Relaxed structures from a DFT study of these cases:
- a regular Si-Si bond near the interface of SiO2 on Si(001) (model 2)
- a regular Si-Si bond with added H and OH near the interface of SiO2 on Si(001) (model 2)

They can include metastable forms and reference structures, such as a clean host or a free molecule. Learned potentials proposed many of the starting structures, and made any amorphous part.

A periodic cell (H8O85Si167), relaxed in r2SCAN:
260
Lattice="12.1738 0 0 0 12.1738 0 0.0833 -0.0539 29.9199" pbc="T T T"
H 12.117 8.181 0.059
Si 9.065 6.953 0.202
Si 7.034 10.753 0.536
Si 4.098 5.239 0.661
O 7.844 7.936 0.652
Si 0.924 0.416 0.828
O 8.594 5.577 0.917
H 3.52 1.23 1.089
Si 10.055 3.013 1.092
O 3.828 6.787 1.051
Si 11.154 7.758 1.091
O 2.029 11.422 1.141
Si 4.904 1.758 1.208
Si 0.018 4.101 1.223
Si 10.9 11.65 1.263
Si 7.304 8.841 1.93
O 2.962 9.093 1.879
Si 6.133 0.051 2.207
Si 8.718 4.593 2.223
Si 1.117 2.337 2.307
Si 4.721 3.752 2.366
Si 3.517 7.643 2.407
Si 2.494 10.559 2.45
Si 9.899 1.154 2.479
Si 12.036 6.069 2.465
Si 10.975 9.657 2.463
Si 6.721 4.27 3.527
Si 5.567 7.995 3.495
Si 7.907 0.662 3.635
Si 9.012 9.187 3.617
Si 4.334 11.491 3.607
Si 2.942 3.001 3.68
Si 1.776 6.672 3.703
Si 10.251 5.459 3.817
Si 0.616 10.222 3.825
Si 11.621 1.815 3.875
Si 6.103 6.119 4.89
Si 3.653 1.155 4.972
Si 7.282 2.477 4.99
Si 2.367 4.833 5.048
Si 9.611 7.347 5.041
Si 4.914 9.706 5.008
Si 8.465 10.992 5.014
Si 0.019 12.105 5.122
Si 10.943 3.656 5.157
Si 1.195 8.425 5.162
Si 5.457 1.824 6.348
Si 4.263 5.47 6.306
Si 1.861 0.562 6.409
Si 9.083 3.033 6.426
Si 7.827 6.696 6.398
Si 11.473 7.883 6.427
Si 3.075 9.085 6.394
Si 6.677 10.354 6.4
Si 10.307 11.54 6.4
Si 0.59 4.267 6.481
Si 6.067 0.006 7.736
Si 4.841 3.647 7.719
Si 3.645 7.261 7.739
Si 9.715 1.194 7.762
Si 1.218 2.395 7.769
Si 8.466 4.869 7.766
Si 12.111 6.083 7.812
Si 7.243 8.52 7.761
Si 10.903 9.723 7.771
Si 2.439 10.912 7.754
Si 7.897 0.582 9.107
Si 11.559 1.78 9.127
Si 3.024 3.031 9.127
Si 6.646 4.24 9.121
Si 1.797 6.707 9.119
Si 5.426 7.906 9.125
Si 9.075 9.104 9.111
Si 0.583 10.325 9.105
Si 4.241 11.568 9.092
Si 10.29 5.451 9.153
Si 3.625 1.18 10.487
Si 7.263 2.389 10.465
Si 10.921 3.602 10.48
Si 2.392 4.872 10.469
Si 6.045 6.084 10.473
Si 9.693 7.305 10.483
Si 1.175 8.526 10.5
Si 4.798 9.754 10.456
Si 8.494 10.929 10.47
Si 12.169 12.125 10.506
Si 5.449 1.774 11.844
Si 9.089 2.967 11.823
Si 0.562 4.265 11.832
Si 4.218 5.48 11.828
Si 7.87 6.707 11.825
Si 6.621 10.381 11.776
Si 10.336 11.477 11.85
Si 1.828 0.54 11.892
Si 11.505 7.917 11.859
Si 2.986 9.18 11.857
Si 1.226 2.428 13.142
Si 4.859 3.629 13.148
Si 8.48 4.836 13.115
Si 3.589 7.335 13.147
Si 7.232 8.595 13.11
Si 9.674 1.103 13.177
Si 12.06 6.082 13.201
Si 5.999 12.114 13.242
Si 10.94 9.699 13.317
Si 2.39 10.905 13.384
Si 11.564 1.736 14.405
Si 3.066 3.014 14.506
Si 6.69 4.233 14.491
Si 1.739 6.752 14.464
Si 5.442 7.948 14.458
Si 8.99 9.19 14.549
Si 7.839 0.505 14.576
Si 10.219 5.434 14.558
Si 0.554 10.287 14.825
Si 4.261 11.479 14.754
Si 10.916 3.512 15.735
Si 2.511 4.956 15.695
Si 6.201 6.156 15.74
Si 7.381 2.429 15.829
Si 9.144 7.18 15.757
Si 12.145 0.124 16.001
Si 3.668 1.258 15.971
Si 1.269 8.369 16.142
Si 4.949 9.567 16.111
Si 8.474 10.969 16.12
O 7.686 6.653 16.351
Si 0.577 4.324 16.881
Si 4.18 6.029 17.036
O 10.052 7.721 17.022
H 10.062 8.684 17.089
Si 10.103 0.227 17.218
Si 5.577 1.969 17.198
Si 9.33 2.536 17.178
Si 1.805 0.837 17.348
Si 3.351 8.29 17.326
O 11.899 5.634 17.43
Si 6.812 9.937 17.559
Si 0.332 7.057 17.915
O 5.339 3.32 18.077
O 6.091 0.841 18.246
H 2.172 11.842 18.188
Si 1.486 2.93 18.494
O 9.128 3.283 18.646
H 1.601 6.657 18.592
Si 4.281 4.387 18.684
O 3.146 8.647 18.933
O 10.437 9.956 18.887
O 2.91 3.569 18.996
Si 6.039 11.595 19.006
O 11.552 7.588 19.095
Si 10.629 11.523 19.308
Si 7.338 8.402 19.433
O 6.376 7.071 19.494
O 4.539 11.419 19.6
O 8.911 7.999 19.69
Si 10.432 8.557 19.706
O 0.519 2.908 19.793
O 12.148 11.77 19.859
O 4.881 4.94 20.081
Si 8.942 3.1 20.248
O 7.042 11.62 20.28
O 8.011 1.818 20.529
Si 3.053 8.395 20.539
Si 5.446 6.348 20.634
H 6.925 9.199 20.608
O 9.648 11.888 20.55
O 2.387 0.063 20.83
O 10.363 2.788 20.942
Si 8.2 0.288 21.011
O 8.272 4.389 20.969
O 4.171 7.297 20.988
O 1.547 8.016 21.01
Si 3.726 11.327 20.991
Si 0.814 -0.032 21.205
Si 11.945 2.755 21.204
O 11.059 8.855 21.169
O 3.378 9.784 21.285
O 0.248 1.345 21.832
O 11.784 6.482 21.843
Si 0.13 8.011 21.81
O 6.368 5.953 21.914
O 0.123 3.922 22.242
O 4.63 11.825 22.227
Si 7.38 4.735 22.291
O 0.704 11 22.317
H 8.088 0.16 22.465
O 6.601 3.382 22.742
Si 12.044 5.342 22.944
O 0.264 8.671 23.295
O 8.287 5.181 23.562
Si 0.106 10.257 23.608
O 1.199 5.788 23.725
Si 4.64 0.046 23.789
O 4.975 1.615 23.842
O 10.751 10.761 23.797
O 10.845 5.333 24.012
Si 6.16 2.653 24.121
O 3.185 11.926 24.43
Si 9.467 4.787 24.607
O 5.754 11.417 24.625
O 9.62 3.176 24.736
O 7.392 1.852 24.818
O 8.245 10.653 24.784
O 5.611 6.385 24.945
O 0.978 10.601 24.932
O 3.276 5.171 25.012
O 6.353 8.898 24.95
Si 9.768 11.102 25.035
O 5.593 3.784 25.115
O 9.719 0.543 25.249
Si 1.694 5.387 25.193
Si 8.889 1.921 25.444
Si 6.763 10.407 25.352
Si 4.785 5.111 25.504
Si 2.428 11.021 25.526
O 0.996 3.967 25.599
Si 6.068 7.621 25.878
O 3.324 9.725 25.894
O 9.216 5.456 26.065
O 1.337 6.6 26.212
O 10.345 10.178 26.228
O 2.932 2.48 26.592
O 7.399 7.248 26.715
O 0.474 1.548 26.813
Si 1.386 2.912 26.773
O 4.884 7.931 26.933
O 2.218 11.791 26.93
O 8.796 2.244 27.023
O 6.694 10.547 26.984
O 4.761 5.189 27.121
H 3.633 2.676 27.223
Si 8.297 6.027 27.269
Si 3.75 9.01 27.293
O 12.049 8.494 27.492
Si 1.125 7.425 27.593
Si 11.165 9.87 27.574
Si 0.933 0.238 27.685
O 7.328 4.822 27.777
O 2.453 8.297 27.94
O 12.055 11.198 27.857
O 5.446 2.933 28.082
O 1.106 3.7 28.141
Si 5.79 4.525 28.16
O 5.52 0.307 28.255
O 4.434 10.068 28.325
Si 5.849 10.88 28.356
O 9.294 0.152 28.486
Si 8.89 1.722 28.532
O 9.171 6.599 28.514
O 0.938 6.284 28.746
O 10.033 9.789 28.759
Si 5.876 1.684 29.038
O 1.265 0.769 29.183
O 7.47 1.824 29.294
Si 1.309 4.784 29.3
O 9.891 2.647 29.401
O 5.496 5.133 29.62
Si 9.404 11.093 29.575
O 2.887 4.693 29.732

A periodic cell (H8O85Si167), relaxed in r2SCAN:
260
Lattice="12.1738 0 0 0 12.1738 0 0.0833 -0.0539 29.9199" pbc="T T T"
H 12.117 8.17 0.053
Si 9.068 6.947 0.209
Si 7.039 10.746 0.534
Si 4.1 5.233 0.662
O 7.848 7.931 0.653
Si 0.93 0.41 0.824
O 8.595 5.573 0.923
H 3.523 1.225 1.093
Si 10.059 3.007 1.09
O 3.834 6.782 1.05
Si 11.16 7.752 1.091
O 2.036 11.416 1.136
Si 4.908 1.752 1.209
Si 0.022 4.093 1.218
Si 10.908 11.644 1.261
Si 7.308 8.838 1.931
O 2.967 9.088 1.877
Si 6.139 0.046 2.205
Si 8.724 4.586 2.225
Si 1.124 2.331 2.303
Si 4.727 3.747 2.366
Si 3.523 7.638 2.406
Si 2.501 10.554 2.447
Si 9.907 1.148 2.477
Si 12.043 6.061 2.462
Si 10.983 9.651 2.461
Si 6.728 4.266 3.529
Si 5.574 7.993 3.493
Si 7.914 0.659 3.63
Si 9.019 9.184 3.613
Si 4.341 11.487 3.606
Si 2.948 2.996 3.679
Si 1.781 6.665 3.702
Si 10.259 5.452 3.816
Si 0.623 10.216 3.823
Si 11.631 1.808 3.872
Si 6.112 6.119 4.887
Si 3.662 1.151 4.971
Si 7.291 2.472 4.988
Si 2.373 4.827 5.049
Si 9.619 7.343 5.035
Si 4.921 9.703 5.007
Si 8.474 10.99 5.008
Si 0.028 12.099 5.121
Si 10.952 3.648 5.153
Si 1.2 8.419 5.159
Si 5.468 1.821 6.346
Si 4.272 5.472 6.301
Si 1.871 0.555 6.409
Si 9.095 3.026 6.424
Si 7.838 6.696 6.396
Si 11.477 7.881 6.424
Si 3.08 9.081 6.389
Si 6.687 10.352 6.394
Si 10.314 11.537 6.396
Si 0.595 4.259 6.483
Si 6.082 0.003 7.732
Si 4.854 3.651 7.709
Si 3.653 7.262 7.737
Si 9.723 1.187 7.764
Si 1.221 2.384 7.77
Si 8.48 4.866 7.758
Si 12.115 6.081 7.808
Si 7.259 8.523 7.758
Si 10.905 9.722 7.768
Si 2.449 10.903 7.754
Si 7.909 0.571 9.113
Si 11.563 1.769 9.136
Si 3.033 3.037 9.109
Si 6.665 4.234 9.11
Si 1.799 6.713 9.111
Si 5.441 7.909 9.115
Si 9.084 9.109 9.121
Si 0.582 10.329 9.099
Si 4.26 11.556 9.084
Si 10.297 5.454 9.153
Si 6.073 6.084 10.45
Si 3.634 1.181 10.451
Si 7.273 2.381 10.458
Si 10.925 3.602 10.476
Si 2.391 4.874 10.453
Si 9.701 7.308 10.489
Si 1.173 8.534 10.488
Si 4.837 9.753 10.461
Si 8.51 10.929 10.497
Si 12.164 12.11 10.525
Si 5.451 1.745 11.815
Si 9.096 2.962 11.819
Si 0.561 4.279 11.828
Si 4.241 5.474 11.778
Si 7.876 6.711 11.831
Si 2.994 9.202 11.817
Si 6.656 10.357 11.819
Si 1.845 0.565 11.859
Si 11.508 7.938 11.866
Si 10.342 11.46 11.907
Si 1.222 2.437 13.126
Si 4.846 3.603 13.087
Si 8.47 4.827 13.102
Si 3.608 7.341 13.063
Si 9.689 1.125 13.203
Si 12.047 6.098 13.198
Si 7.285 8.577 13.178
Si 2.429 10.949 13.331
Si 6.016 12.113 13.254
Si 10.939 9.669 13.391
Si 11.575 1.789 14.434
Si 6.658 4.182 14.434
Si 1.789 6.749 14.381
Si 5.416 7.943 14.425
Si 3.069 3.012 14.468
Si 7.848 0.52 14.593
Si 10.185 5.457 14.551
Si 9.024 9.087 14.719
Si 0.639 10.342 14.776
Si 4.275 11.474 14.762
Si 2.5 4.952 15.647
Si 6.059 6.077 15.644
Si 7.368 2.443 15.848
Si 10.925 3.585 15.764
Si 3.665 1.274 15.948
Si 9.02 7.019 15.946
Si 12.171 0.157 16
Si 1.573 8.468 15.98
Si 5.02 9.555 16.125
Si 8.501 10.989 16.129
O 7.489 6.519 16.334
O 10.986 8.64 16.558
Si 0.545 4.561 16.869
Si 4.142 5.972 17.009
H 10.438 9.185 17.142
Si 10.121 0.268 17.217
Si 5.553 1.957 17.201
Si 9.335 2.578 17.177
O 12.035 6.024 17.226
Si 1.774 1.02 17.32
H 9.557 6.929 17.31
Si 12.07 7.64 17.33
Si 3.465 8.245 17.334
Si 6.877 9.932 17.566
O 5.262 3.254 18.141
O 6.06 0.793 18.211
H 2.126 12.131 18.295
Si 1.413 3.129 18.486
O 9.147 3.324 18.652
Si 4.267 4.397 18.705
O 11.66 7.832 18.891
O 3.085 8.514 18.924
O 10.265 10.039 18.98
Si 6.043 11.567 19.005
O 2.84 3.7 19.062
Si 10.586 11.601 19.339
Si 7.444 8.385 19.414
O 6.414 7.113 19.526
O 9.013 7.884 19.582
O 4.542 11.356 19.592
Si 10.472 8.592 19.676
O 0.437 2.963 19.769
O 12.125 11.745 19.865
O 4.924 4.969 20.067
Si 8.926 3.134 20.248
O 7.035 11.648 20.286
O 7.944 1.881 20.495
Si 3.04 8.339 20.54
Si 5.481 6.368 20.647
H 7.169 9.212 20.608
O 9.639 12.026 20.587
O 2.385 0.046 20.814
Si 8.159 0.365 21.014
O 10.322 2.78 20.975
O 8.282 4.432 20.975
O 4.202 7.302 21.011
O 1.558 7.904 21.029
Si 3.709 11.29 20.973
O 11.102 8.809 21.137
Si 11.912 2.759 21.199
O 3.311 9.756 21.247
Si 0.812 12.134 21.193
O 0.253 1.349 21.794
Si 0.145 7.963 21.822
O 6.382 5.968 21.938
O 11.747 6.453 21.857
O 4.614 11.761 22.218
O 0.105 3.9 22.26
Si 7.394 4.751 22.307
O 0.703 11.004 22.318
H 8.03 0.257 22.468
O 6.624 3.389 22.748
Si 12.035 5.32 22.96
O 0.272 8.66 23.286
O 8.303 5.191 23.578
Si 0.112 10.247 23.602
O 1.2 5.78 23.715
Si 4.644 0.02 23.77
O 4.997 1.587 23.784
O 10.754 10.742 23.793
O 10.858 5.319 24.049
Si 6.162 2.637 24.107
O 3.191 11.925 24.428
Si 9.471 4.776 24.627
O 5.756 11.396 24.612
O 9.613 3.163 24.737
O 7.386 1.839 24.82
O 8.247 10.637 24.772
O 5.635 6.355 24.948
O 6.361 8.877 24.947
O 0.986 10.589 24.925
O 3.28 5.186 25.005
Si 9.768 11.088 25.03
O 5.564 3.75 25.102
O 9.716 0.53 25.241
Si 1.697 5.385 25.186
Si 6.766 10.389 25.345
Si 8.885 1.907 25.443
Si 4.786 5.093 25.5
Si 2.435 11.015 25.521
O 1.006 3.962 25.591
Si 6.076 7.601 25.877
O 3.333 9.719 25.887
O 9.22 5.44 26.084
O 1.33 6.598 26.202
O 10.344 10.168 26.225
O 2.942 2.48 26.575
O 7.403 7.239 26.724
O 0.483 1.543 26.807
Si 1.396 2.907 26.765
O 4.881 7.912 26.919
O 2.222 11.784 26.925
O 8.794 2.229 27.021
O 6.698 10.537 26.975
O 4.761 5.169 27.117
H 3.639 2.647 27.219
Si 8.298 6.017 27.282
Si 3.755 8.998 27.284
O 12.05 8.489 27.488
Si 1.125 7.419 27.587
Si 11.166 9.864 27.571
Si 0.937 0.232 27.68
O 7.327 4.81 27.781
O 12.056 11.194 27.847
O 2.455 8.29 27.93
O 5.447 2.918 28.082
O 1.119 3.693 28.134
Si 5.788 4.511 28.161
O 5.521 0.293 28.253
O 4.443 10.051 28.318
Si 5.856 10.867 28.351
O 9.3 0.144 28.485
Si 8.892 1.712 28.533
O 9.174 6.59 28.522
O 0.942 6.276 28.738
O 10.038 9.782 28.758
Si 5.877 1.67 29.038
O 1.27 0.76 29.178
O 7.471 1.81 29.294
Si 1.313 4.777 29.295
O 9.89 2.641 29.398
O 5.495 5.125 29.618
Si 9.41 11.086 29.576
O 2.889 4.688 29.734

A periodic cell (H8O85Si167), relaxed in r2SCAN:
260
Lattice="12.1738 0 0 0 12.1738 0 0.0833 -0.0539 29.9199" pbc="T T T"
H 12.095 8.178 0.058
Si 9.05 6.962 0.217
Si 7.011 10.755 0.536
Si 4.074 5.235 0.662
O 7.825 7.939 0.662
Si 0.91 0.411 0.821
O 8.579 5.58 0.918
O 3.789 6.78 1.05
H 3.509 1.227 1.077
Si 10.038 3.01 1.086
Si 11.139 7.761 1.099
O 2.014 11.419 1.143
Si 4.891 1.759 1.206
Si 12.174 4.102 1.229
Si 10.883 11.647 1.253
Si 7.281 8.846 1.936
O 2.941 9.091 1.88
Si 6.117 0.053 2.209
Si 8.7 4.59 2.22
Si 1.1 2.332 2.303
Si 4.7 3.749 2.367
Si 3.494 7.64 2.408
Si 9.884 1.15 2.475
Si 12.018 6.069 2.47
Si 10.957 9.661 2.465
Si 2.478 10.557 2.453
Si 6.703 4.266 3.524
Si 5.547 7.991 3.492
Si 7.893 0.662 3.634
Si 8.993 9.191 3.618
Si 4.319 11.489 3.608
Si 2.922 2.996 3.679
Si 1.756 6.671 3.708
Si 10.231 5.457 3.817
Si 0.599 10.223 3.827
Si 11.607 1.81 3.872
Si 6.083 6.114 4.885
Si 3.636 1.151 4.973
Si 7.266 2.476 4.989
Si 2.346 4.827 5.046
Si 9.592 7.348 5.039
Si 4.898 9.703 5.006
Si 8.449 10.993 5.017
Si 12.179 12.104 5.126
Si 10.926 3.652 5.154
Si 1.176 8.426 5.163
Si 5.441 1.821 6.346
Si 4.242 5.466 6.3
Si 1.848 0.557 6.415
Si 9.069 3.031 6.426
Si 7.807 6.691 6.391
Si 11.455 7.884 6.427
Si 3.058 9.085 6.392
Si 6.659 10.351 6.401
Si 10.292 11.539 6.402
Si 0.572 4.264 6.482
Si 6.046 0.003 7.737
Si 4.821 3.645 7.713
Si 3.623 7.258 7.732
Si 9.699 1.192 7.764
Si 1.201 2.392 7.77
Si 8.452 4.869 7.762
Si 12.094 6.085 7.81
Si 7.226 8.511 7.755
Si 10.889 9.724 7.774
Si 2.431 10.906 7.761
Si 7.879 0.572 9.102
Si 11.544 1.775 9.129
Si 3.006 3.03 9.126
Si 6.628 4.242 9.108
Si 1.778 6.712 9.118
Si 5.403 7.904 9.113
Si 9.06 9.088 9.104
Si 0.573 10.323 9.11
Si 4.229 11.565 9.109
Si 10.276 5.453 9.151
Si 7.234 2.385 10.444
Si 3.593 1.182 10.497
Si 10.906 3.603 10.474
Si 2.376 4.875 10.462
Si 6.031 6.088 10.458
Si 9.693 7.304 10.493
Si 1.164 8.528 10.51
Si 4.793 9.741 10.464
Si 8.47 10.907 10.456
Si 12.159 12.121 10.512
Si 5.426 1.776 11.834
Si 9.062 2.954 11.79
Si 0.55 4.267 11.826
Si 4.206 5.489 11.812
Si 7.853 6.712 11.812
Si 6.621 10.35 11.791
Si 10.322 11.426 11.821
Si 1.796 0.56 11.925
Si 11.507 7.911 11.888
Si 2.973 9.197 11.863
Si 9.625 1.054 13.094
Si 4.827 3.636 13.133
Si 8.443 4.825 13.072
Si 3.602 7.351 13.131
Si 1.175 2.457 13.178
Si 12.084 6.07 13.221
Si 7.279 8.586 13.154
Si 5.955 12.098 13.216
Si 10.948 9.695 13.351
Si 2.369 10.919 13.405
Si 11.45 1.725 14.35
Si 7.819 0.446 14.5
Si 3.044 3.05 14.527
Si 6.662 4.241 14.466
Si 10.176 5.438 14.504
Si 1.786 6.754 14.475
Si 5.451 7.967 14.454
Si 9.043 9.153 14.64
Si 4.231 11.523 14.768
Si 0.549 10.31 14.872
Si 7.301 2.353 15.704
Si 10.639 3.458 15.677
Si 2.664 5.025 15.74
Si 6.216 6.174 15.733
Si 9.173 7.121 15.819
Si 12.112 0.189 16.003
Si 3.624 1.311 16.002
Si 4.933 9.607 16.095
Si 8.467 10.971 16.093
Si 1.297 8.344 16.162
O 7.681 6.649 16.376
O 12.035 3.617 16.494
H 9.984 7.33 17.024
Si 4.284 6.106 17.068
Si 10.057 0.217 17.195
Si 5.57 2.019 17.16
Si 9.128 2.454 17.153
Si 0.916 4.601 17.221
Si 1.749 0.967 17.378
Si 3.388 8.327 17.363
Si 6.78 10.041 17.54
Si 0.45 6.789 17.814
O 5.592 3.471 17.916
H 2.128 11.955 18.192
O 6.03 0.957 18.299
O 8.831 3.165 18.622
O 10.758 9.842 18.648
Si 1.756 3.039 18.691
Si 4.514 4.434 18.656
O 1.736 6.493 18.844
O 11.375 7.238 18.757
O 3.299 3.427 19.025
O 3.262 8.753 18.968
Si 6.012 11.693 19.021
Si 10.687 11.388 19.185
O 8.979 8.066 19.443
Si 10.547 8.445 19.433
Si 7.408 8.518 19.35
O 6.453 7.192 19.473
O 4.52 11.469 19.625
H 1.565 6.686 19.779
O 12.154 11.79 19.782
O 1.05 3.011 20.149
O 5.095 4.994 20.058
Si 9.052 3.051 20.224
O 7.01 11.754 20.291
O 9.628 11.499 20.418
O 10.645 2.991 20.465
Si 5.589 6.421 20.622
Si 3.171 8.443 20.559
H 7.129 9.294 20.579
O 8.431 1.691 20.811
O 2.351 0.088 20.868
O 11.213 8.688 20.89
Si 8.336 0.097 21.036
O 8.386 4.297 21.026
O 4.293 7.344 20.999
O 1.669 7.956 21.035
Si 3.712 11.382 21.017
Si 0.762 -0.039 21.165
Si 12.051 2.788 21.215
O 3.395 9.829 21.34
Si 0.191 7.943 21.747
O 0.095 1.294 21.799
O 11.896 6.394 21.794
O 6.537 6.014 21.88
O 0.632 10.954 22.235
O 4.622 11.901 22.238
Si 7.441 4.721 22.286
O 12.132 3.828 22.431
H 8.245 11.977 22.463
O 6.556 3.424 22.711
Si 12.037 5.325 22.995
O 0.19 8.641 23.211
Si 0.071 10.23 23.549
O 8.306 5.13 23.598
O 1.219 5.75 23.738
Si 4.639 0.082 23.808
O 10.724 10.737 23.774
O 4.992 1.645 23.896
Si 6.188 2.688 24.109
O 10.835 5.466 24.053
O 3.178 11.944 24.43
Si 9.499 4.807 24.646
O 5.747 11.43 24.629
O 7.465 1.906 24.743
O 9.723 3.202 24.775
O 0.983 10.562 24.848
O 8.239 10.68 24.809
O 5.589 6.411 24.933
O 3.289 5.128 25.029
O 6.358 8.911 24.955
Si 9.77 11.109 25.03
O 5.65 3.811 25.131
O 9.754 0.553 25.225
Si 1.71 5.361 25.212
Si 8.941 1.942 25.425
Si 6.754 10.422 25.364
Si 4.805 5.119 25.508
Si 2.408 11.006 25.49
O 0.999 3.95 25.616
Si 6.059 7.634 25.878
O 3.31 9.716 25.869
O 9.217 5.459 26.101
O 1.349 6.586 26.215
O 10.357 10.181 26.214
O 2.903 2.432 26.664
O 7.383 7.241 26.717
O 0.445 1.535 26.82
Si 1.362 2.895 26.8
O 4.877 7.948 26.933
O 2.167 11.759 26.896
O 8.791 2.233 27.006
O 6.678 10.555 26.993
O 4.779 5.212 27.123
H 3.616 2.711 27.248
Si 8.288 6.035 27.292
Si 3.733 9.021 27.28
O 12.035 8.482 27.483
Si 1.118 7.42 27.592
Si 11.149 9.858 27.573
Si 0.912 0.221 27.683
O 7.331 4.826 27.81
O 2.439 8.305 27.93
O 12.034 11.184 27.875
O 5.431 2.948 28.086
O 1.057 3.697 28.154
Si 5.788 4.535 28.175
O 5.498 0.318 28.251
O 4.403 10.088 28.31
Si 5.824 10.891 28.359
O 9.275 0.146 28.476
Si 8.879 1.718 28.52
O 9.161 6.623 28.526
O 0.931 6.285 28.748
O 10.005 9.779 28.746
Si 5.861 1.693 29.035
O 1.265 0.752 29.175
O 7.457 1.828 29.277
Si 1.29 4.782 29.307
O 9.88 2.638 29.393
O 5.48 5.142 29.632
Si 9.383 11.087 29.566
O 2.874 4.681 29.717
